Relaxed crystal structures

In3NbS6 (R-3m), relaxed in r2SCAN+rVV10:
{"group": "R-3m", "cell": {"a": 3.72, "c": 54.196}, "sites": [["In", "3a", 0, 0, 0], ["In", "6c", 0, 0, 0.269], ["Nb", "3b", 0, 0, 0.5], ["S", "6c", 0, 0, 0.0875], ["S", "6c", 0, 0, 0.1918], ["S", "6c", 0, 0, 0.3628]]}

In3NbS6 (I-4m2), relaxed in r2SCAN+rVV10:
{"group": "I-4m2", "cell": {"a": 7.433, "c": 33.425}, "sites": [["In", "4e", 0, 0, 0.1651], ["In", "4f", 0, 0.5, 0.0768], ["In", "8i", 0.2324, 0, 0.7096], ["In", "8i", 0.2648, 0, 0.0462], ["Nb", "8i", 0.2046, 0, 0.3762], ["S", "8i", 0.2315, 0, 0.9644], ["S", "8i", 0.2451, 0, 0.3013], ["S", "8i", 0.2476, 0, 0.4497], ["S", "8i", 0.2545, 0, 0.6268], ["S", "8i", 0.2648, 0, 0.7884], ["S", "8i", 0.2791, 0, 0.1248]]}

In3NbS6 (Imm2), relaxed in r2SCAN+rVV10:
{"group": "Imm2", "cell": {"a": 7.428, "b": 7.557, "c": 32.169}, "sites": [["In", "2a", 0, 0, 0.5], ["In", "2b", 0, 0.5, 0.9081], ["In", "2a", 0, 0, 0.1576], ["In", "2b", 0, 0.5, 0.2539], ["Nb", "4d", 0, 0.2178, 0.0327], ["Nb", "4c", 0.1972, 0, 0.9688], ["S", "4c", 0.2347, 0, 0.0442], ["S", "4c", 0.2852, 0, 0.5402], ["S", "4d", 0, 0.2529, 0.9593], ["S", "4d", 0, 0.2883, 0.4648], ["In", "4c", 0.2341, 0, 0.6219], ["S", "4d", 0, 0.2671, 0.1138], ["S", "4d", 0, 0.2446, 0.6264], ["In", "4d", 0, 0.2504, 0.7064], ["S", "4c", 0.2471, 0, 0.7043], ["S", "4c", 0.2518, 0, 0.2078], ["In", "4c", 0.2634, 0, 0.2902], ["S", "4d", 0, 0.2572, 0.7864], ["S", "4d", 0, 0.2356, 0.2982], ["In", "4d", 0, 0.2788, 0.3825], ["S", "4c", 0.2171, 0, 0.3729], ["S", "4c", 0.2448, 0, 0.8881]]}

In3NbS6 (Cm), relaxed in r2SCAN+rVV10:
{"group": "Cm", "cell": {"a": 24.724, "b": 7.495, "c": 10.551, "beta": 114.51}, "sites": [["Nb", "2a", 0.068, 0, 0.165], ["Nb", "2a", 0.9391, 0, 0.0224], ["Nb", "4b", -0.0001, 0.2119, 0.8927], ["S", "4b", 0.0042, 0.2571, 0.1225], ["S", "2a", 0.0821, 0, 0.9507], ["S", "2a", 0.9211, 0, 0.7793], ["In", "2a", 0.4258, 0, 0.5334], ["In", "2a", 0.2459, 0, 0.3386], ["In", "4b", 0.341, 0.2316, 0.1936], ["S", "4b", 0.3362, 0.2282, 0.4396], ["S", "2a", 0.424, 0, 0.2915], ["S", "2a", 0.2579, 0, 0.1122], ["In", "2a", 0.7486, 0, 0.8656], ["In", "2a", 0.5944, 0, 0.7138], ["In", "4b", 0.6618, 0.2452, 0.539], ["S", "4b", 0.6722, 0.2504, 0.7893], ["S", "2a", 0.7449, 0, 0.6094], ["S", "2a", 0.5842, 0, 0.4611], ["In", "2a", 0.8303, 0, 0.5557], ["In", "2a", -0.001, 0, 0.4922], ["In", "2a", 0.3346, 0, 0.8198], ["In", "2a", 0.6647, 0, 0.1501], ["S", "2a", 0.085, 0, 0.4288], ["S", "2a", 0.9171, 0, 0.2542], ["S", "4b", 0.0048, 0.2552, 0.6469], ["S", "2a", 0.4303, 0, 0.7927], ["S", "2a", 0.2449, 0, 0.5929], ["S", "4b", 0.344, 0.2818, 0.9515], ["S", "2a", 0.7606, 0, 0.1243], ["S", "2a", 0.5712, 0, 0.9377], ["S", "4b", 0.6597, 0.2738, 0.2791]]}

In3NbS6 (Cm), relaxed in r2SCAN+rVV10:
{"group": "Cm", "cell": {"a": 6.533, "b": 11.31, "c": 18.984, "beta": 90.24}, "sites": [["In", "2a", 0, 0, 0], ["In", "2a", 0.0122, 0, 0.4936], ["In", "2a", 0.3361, 0, 0.2124], ["In", "4b", 0.0057, 0.3361, 0.5026], ["In", "4b", 0.3362, 0.3333, 0.2125], ["In", "4b", 0.4988, 0.1665, 0.0003], ["Nb", "2a", 0.6151, 0, 0.7105], ["Nb", "4b", 0.1811, 0.1292, 0.7017], ["S", "2a", 0.0039, 0, 0.2759], ["S", "2a", 0.3333, 0, 0.0869], ["S", "2a", 0.3331, 0, 0.7906], ["S", "2a", 0.6662, 0, 0.9346], ["S", "2a", 0.669, 0, 0.4357], ["S", "2a", 0.9871, 0, 0.6226], ["S", "4b", 0.0035, 0.3335, 0.2757], ["S", "4b", 0.1646, 0.1674, 0.9342], ["S", "4b", 0.1758, 0.1725, 0.4363], ["S", "4b", 0.3257, 0.3363, 0.7613], ["S", "4b", 0.3339, 0.3334, 0.0872], ["S", "4b", 0.4992, 0.1717, 0.6317]]}

In2S3 (P3m1), no spin, relaxed in r2SCAN+rVV10:
{"group": "P3m1", "cell": {"a": 3.879, "c": 18.636}, "sites": [["S", "1a", 0, 0, 0], ["In", "1b", "1/3", "2/3", 0.064], ["S", "1c", "2/3", "1/3", 0.1509], ["In", "1c", "2/3", "1/3", 0.2789], ["S", "1b", "1/3", "2/3", 0.3396], ["S", "1c", "2/3", "1/3", 0.501], ["In", "1a", 0, 0, 0.5618], ["S", "1a", 0, 0, 0.6897], ["In", "1c", "2/3", "1/3", 0.7766], ["S", "1b", "1/3", "2/3", 0.8407]]}

In3NbS6 (C2/m), relaxed in r2SCAN+rVV10:
{"group": "C2/m", "cell": {"a": 24.74, "b": 7.484, "c": 21.307, "beta": 114.4}, "sites": [["Nb", "4i", 0.1486, 0, 0.3151], ["Nb", "4i", 0.0182, 0, 0.2428], ["Nb", "8j", 0.0797, 0.2116, 0.1796], ["In", "4i", 0.0791, 0, 0.4706], ["In", "4i", 0.0882, 0, 0.9945], ["In", "4i", 0.4175, 0, 0.1493], ["In", "4i", 0.7461, 0, 0.308], ["In", "4i", 0.1696, 0, 0.8339], ["In", "4i", 0.3289, 0, 0.4107], ["In", "4i", 0.3244, 0, 0.9048], ["In", "2b", 0, 0.5, 0], ["In", "2d", 0, 0.5, 0.5], ["In", "8j", 0.0794, 0.267, 0.6671], ["In", "4e", 0.25, 0.25, 0], ["In", "4f", 0.25, 0.25, 0.5], ["S", "8j", 0.084, 0.2556, 0.2935], ["S", "4i", 0.1618, 0, 0.208], ["S", "4i", 0.0001, 0, 0.1216], ["S", "4i", 0.1673, 0, 0.4461], ["S", "4i", 0.996, 0, 0.3564], ["S", "8j", 0.0844, 0.2554, 0.5457], ["S", "4i", 0.169, 0, 0.9583], ["S", "8j", 0.0842, 0.2662, 0.0584], ["S", "4i", 0.51, 0, 0.1296], ["S", "4i", 0.3336, 0, 0.0346], ["S", "8j", 0.4245, 0.2811, 0.2117], ["S", "4i", 0.8399, 0, 0.2918], ["S", "4i", 0.6519, 0, 0.2037], ["S", "8j", 0.7403, 0.2722, 0.3699], ["S", "4i", 0.4976, 0, 0.6189], ["S", "4i", 0.3257, 0, 0.5295], ["S", "4i", 0.6616, 0, 0.7043], ["S", "8j", 0.7476, 0.253, 0.8786]]}

In3NbS6 (C2/m), relaxed in r2SCAN+rVV10:
{"group": "C2/m", "cell": {"a": 6.437, "b": 11.243, "c": 6.548, "beta": 108.48}, "sites": [["Nb", "2b", 0, 0.5, 0], ["In", "4g", 0, 0.1627, 0], ["In", "2c", 0, 0, 0.5], ["S", "4i", 0.2581, 0, 0.2365], ["S", "8j", 0.2409, 0.3438, 0.2342]]}

In3NbS6 (P3m1), relaxed in r2SCAN+rVV10:
{"group": "P3m1", "cell": {"a": 7.511, "c": 18.276}, "sites": [["Nb", "1a", 0, 0, 0.906], ["Nb", "3d", 0.8602, 0.1398, 0.0262], ["S", "1a", 0, 0, 0.1159], ["S", "3d", 0.1732, 0.8268, 0.9579], ["In", "1a", 0, 0, 0.4952], ["S", "1a", 0, 0, 0.634], ["S", "3d", 0.1789, 0.8211, 0.4489], ["In", "1c", "2/3", "1/3", 0.2024], ["In", "3d", 0.5059, 0.4941, 0.3553], ["S", "1c", "2/3", "1/3", 0.4462], ["S", "3d", 0.833, 0.167, 0.2829], ["In", "1c", "2/3", "1/3", 0.5781], ["In", "1c", "2/3", "1/3", 0.8387], ["S", "1c", "2/3", "1/3", 0.9705], ["S", "3d", 0.8504, 0.1496, 0.8009], ["In", "1b", "1/3", "2/3", 0.5367], ["In", "3d", 0.1693, 0.8307, 0.7178], ["S", "1b", "1/3", "2/3", 0.7914], ["S", "3d", 0.4904, 0.5096, 0.6284], ["In", "1b", "1/3", "2/3", 0.1451], ["S", "1b", "1/3", "2/3", 0.2857], ["S", "3d", 0.5145, 0.4855, 0.1055]]}

In3NbS6 (P1), relaxed in r2SCAN+rVV10:
{"group": "P1", "cell": {"a": 12.983, "b": 12.984, "c": 12.985, "alpha": 99.55, "beta": 99.49, "gamma": 120.24}, "sites": [["Nb", "1a", 0.95, 0.95, 0.855], ["Nb", "1a", 0.0133, 0.874, 0.0369], ["Nb", "1a", 0.1455, 0.1504, 0.0376], ["Nb", "1a", 0.8685, 0.0043, 0.0361], ["Nb", "1a", 0.2828, 0.6156, 0.8418], ["Nb", "1a", 0.3486, 0.5441, 0.0466], ["Nb", "1a", 0.4737, 0.8029, 0.0411], ["Nb", "1a", 0.2151, 0.6909, 0.0464], ["In", "1a", 0.0971, 0.7785, 0.302], ["In", "1a", 0.1848, 0.6897, 0.5693], ["In", "1a", 0.3364, 0.0128, 0.5588], ["In", "1a", 0.0301, 0.8614, 0.5632], ["In", "1a", 0.4151, 0.4212, 0.3022], ["In", "1a", 0.5073, 0.354, 0.5542], ["In", "1a", 0.6879, 0.6855, 0.5745], ["In", "1a", 0.3543, 0.508, 0.5626], ["In", "1a", 0.606, 0.2715, 0.8235], ["In", "1a", 0.6745, 0.1734, 0.0424], ["In", "1a", 0.8468, 0.5095, 0.0427], ["In", "1a", 0.5131, 0.3454, 0.0435], ["In", "1a", 0.7773, 0.0907, 0.3005], ["In", "1a", 0.864, 0.0324, 0.5676], ["In", "1a", 0.0138, 0.3381, 0.5584], ["In", "1a", 0.6931, 0.1886, 0.5653], ["In", "1a", 0.4581, 0.7919, 0.3841], ["In", "1a", 0.7855, 0.4521, 0.3684], ["In", "1a", 0.2466, 0.2497, 0.7523], ["In", "1a", 0.4129, 0.0781, 0.2372], ["In", "1a", 0.583, 0.9127, 0.7511], ["In", "1a", 0.7452, 0.7455, 0.2423], ["In", "1a", 0.919, 0.5855, 0.7503], ["In", "1a", 0.0763, 0.4114, 0.2385], ["S", "1a", 0.0532, 0.0543, 0.1721], ["S", "1a", 0.9698, 0.1459, 0.9338], ["S", "1a", 0.8047, 0.7984, 0.9323], ["S", "1a", 0.152, 0.9824, 0.9346], ["S", "1a", 0.3867, 0.7205, 0.1816], ["S", "1a", 0.3093, 0.8106, 0.927], ["S", "1a", 0.1454, 0.4844, 0.9353], ["S", "1a", 0.4714, 0.6308, 0.9274], ["S", "1a", 0.2249, 0.8904, 0.6818], ["S", "1a", 0.1407, 0.9733, 0.4326], ["S", "1a", 0.9851, 0.6525, 0.4351], ["S", "1a", 0.2947, 0.8072, 0.4347], ["S", "1a", 0.5585, 0.5558, 0.6816], ["S", "1a", 0.4791, 0.6339, 0.4404], ["S", "1a", 0.3065, 0.3102, 0.4311], ["S", "1a", 0.6312, 0.4793, 0.4313], ["S", "1a", 0.7208, 0.3853, 0.1706], ["S", "1a", 0.6438, 0.4753, 0.9339], ["S", "1a", 0.4735, 0.1403, 0.9326], ["S", "1a", 0.8076, 0.3053, 0.9324], ["S", "1a", 0.8913, 0.228, 0.6823], ["S", "1a", 0.8083, 0.2946, 0.4289], ["S", "1a", 0.6572, 0.9868, 0.4373], ["S", "1a", 0.9737, 0.1394, 0.4349], ["S", "1a", 0.3004, 0.3184, 0.952], ["S", "1a", 0.2271, 0.4123, 0.694], ["S", "1a", 0.0473, 0.0467, 0.6992], ["S", "1a", 0.402, 0.2264, 0.6825], ["S", "1a", 0.4809, 0.1458, 0.4434], ["S", "1a", 0.3731, 0.2254, 0.1658], ["S", "1a", 0.2087, 0.8765, 0.161], ["S", "1a", 0.5606, 0.0357, 0.17], ["S", "1a", 0.6423, 0.9588, 0.9502], ["S", "1a", 0.5531, 0.0643, 0.6776], ["S", "1a", 0.3793, 0.708, 0.6892], ["S", "1a", 0.7509, 0.9, 0.696], ["S", "1a", 0.8121, 0.8122, 0.4481], ["S", "1a", 0.7126, 0.8881, 0.1578], ["S", "1a", 0.5338, 0.5468, 0.1724], ["S", "1a", 0.9019, 0.7308, 0.1643], ["S", "1a", 0.9997, 0.664, 0.9504], ["S", "1a", 0.9025, 0.7516, 0.6957], ["S", "1a", 0.7127, 0.3844, 0.6776], ["S", "1a", 0.0772, 0.5563, 0.6909], ["S", "1a", 0.1459, 0.4813, 0.4447], ["S", "1a", 0.0676, 0.5775, 0.1707], ["S", "1a", 0.8802, 0.1998, 0.1642], ["S", "1a", 0.2264, 0.3862, 0.1598]]}

In3NbS6 (P21/m), relaxed in r2SCAN+rVV10:
{"group": "P2_1/m", "cell": {"a": 22.63, "b": 7.497, "c": 10.546, "beta": 89.38}, "sites": [["Nb", "2e", 0.7312, 0.25, 0.7338], ["Nb", "2e", 0.6031, 0.25, 0.7219], ["Nb", "4f", 0.6631, 0.461, 0.5294], ["In", "2e", 0.6644, 0.25, 0.1321], ["In", "2e", -0.0057, 0.25, 0.1207], ["In", "2e", 0.8246, 0.75, 0.6283], ["In", "2e", 0.5095, 0.75, 0.6357], ["In", "2e", 0.9117, 0.25, 0.7401], ["In", "2e", 0.0929, 0.25, 0.7501], ["In", "2e", 0.2459, 0.25, 0.7459], ["In", "2e", 0.4166, 0.25, 0.7554], ["In", "2c", 0, 0, 0.5], ["In", "2b", 0.5, 0, 0], ["In", "4f", 0.8243, 0.5084, 0.0111], ["S", "4f", 0.6678, 0.5071, 0.7554], ["S", "2e", 0.7447, 0.25, 0.5044], ["S", "2e", 0.5835, 0.25, 0.4959], ["S", "2e", 0.7484, 0.25, 0.9807], ["S", "2e", 0.5825, 0.25, 0.98], ["S", "4f", 0.6646, 0.5083, 0.2784], ["S", "2e", 0.0895, 0.25, 1.0026], ["S", "2e", 0.9052, 0.25, 0.9875], ["S", "4f", -0.0015, 0.5219, 0.2507], ["S", "2e", 0.4227, 0.25, 0.9942], ["S", "2e", 0.2538, 0.25, 0.9898], ["S", "2e", 0.7337, 0.75, 0.5032], ["S", "2e", 0.9172, 0.75, 0.5001], ["S", "4f", 0.8227, 0.4732, 0.7568], ["S", "2e", 0.5964, 0.75, 0.4979], ["S", "4f", 0.5092, 0.4679, 0.7492], ["S", "2e", 0.0759, 0.75, 0.4971], ["S", "4f", 0.1684, 0.5002, 0.7485]]}

ScIn3S6 (I41/amd), no spin, relaxed in r2SCAN+rVV10:
{"group": "I4_1/amd", "origin": 2, "cell": {"a": 7.554, "c": 32.773}, "sites": [["Sc", "8c", 0, 0, 0], ["In", "8e", 0, 0.25, 0.2045], ["In", "16h", 0, 0.0202, 0.6676], ["S", "16h", 0, 0.0073, 0.0781], ["S", "16h", 0, 0.0114, 0.7498], ["S", "16h", 0, 0.0229, 0.4133]]}

ScIn3S6 (C2/m), no spin, relaxed in r2SCAN+rVV10:
{"group": "C2/m", "cell": {"a": 25.24, "b": 7.588, "c": 21.569, "beta": 114.98}, "sites": [["Sc", "4i", 0.1575, 0, 0.3225], ["Sc", "4i", 0.0052, 0, 0.2513], ["Sc", "8j", 0.0846, 0.2397, 0.1736], ["In", "4i", 0.0808, 0, 0.472], ["In", "4i", 0.0837, 0, 0.9839], ["In", "4i", 0.4186, 0, 0.1509], ["In", "4i", 0.7482, 0, 0.3093], ["In", "4i", 0.1733, 0, 0.8366], ["In", "4i", 0.3295, 0, 0.4144], ["In", "4i", 0.3267, 0, 0.9146], ["In", "2b", 0, 0.5, 0], ["In", "2d", 0, 0.5, 0.5], ["In", "8j", 0.0841, 0.2691, 0.6652], ["In", "4e", 0.25, 0.25, 0], ["In", "4f", 0.25, 0.25, 0.5], ["S", "8j", 0.08, 0.236, 0.2856], ["S", "4i", 0.1584, 0, 0.2066], ["S", "4i", 0.0029, 0, 0.1285], ["S", "4i", 0.1687, 0, 0.4507], ["S", "4i", 0.9906, 0, 0.3643], ["S", "8j", 0.0847, 0.2591, 0.543], ["S", "4i", 0.169, 0, 0.9575], ["S", "8j", 0.0834, 0.2679, 0.0492], ["S", "4i", 0.5062, 0, 0.1251], ["S", "4i", 0.3321, 0, 0.039], ["S", "8j", 0.4167, 0.2722, 0.2126], ["S", "4i", 0.839, 0, 0.2906], ["S", "4i", 0.6591, 0, 0.1994], ["S", "8j", 0.7441, 0.2638, 0.3734], ["S", "4i", 0.5033, 0, 0.6199], ["S", "4i", 0.3237, 0, 0.5293], ["S", "4i", 0.6649, 0, 0.7005], ["S", "8j", 0.7503, 0.2571, 0.8822]]}

In3NbS6 (I-4m2), relaxed in r2SCAN+rVV10:
{"group": "I-4m2", "cell": {"a": 7.475, "c": 31.831}, "sites": [["In", "2a", 0, 0, 0], ["In", "2c", 0, 0.5, 0.25], ["In", "4e", 0, 0, 0.3401], ["In", "8i", 0.2354, 0, 0.8826], ["In", "8i", 0.2534, 0, 0.2017], ["Nb", "8i", 0.2044, 0, 0.531], ["S", "8i", 0.2411, 0, 0.7971], ["S", "8i", 0.2479, 0, 0.1228], ["S", "8i", 0.2484, 0, 0.4563], ["S", "8i", 0.2564, 0, 0.2879], ["S", "8i", 0.2645, 0, 0.6143], ["S", "8i", 0.2901, 0, 0.9626]]}
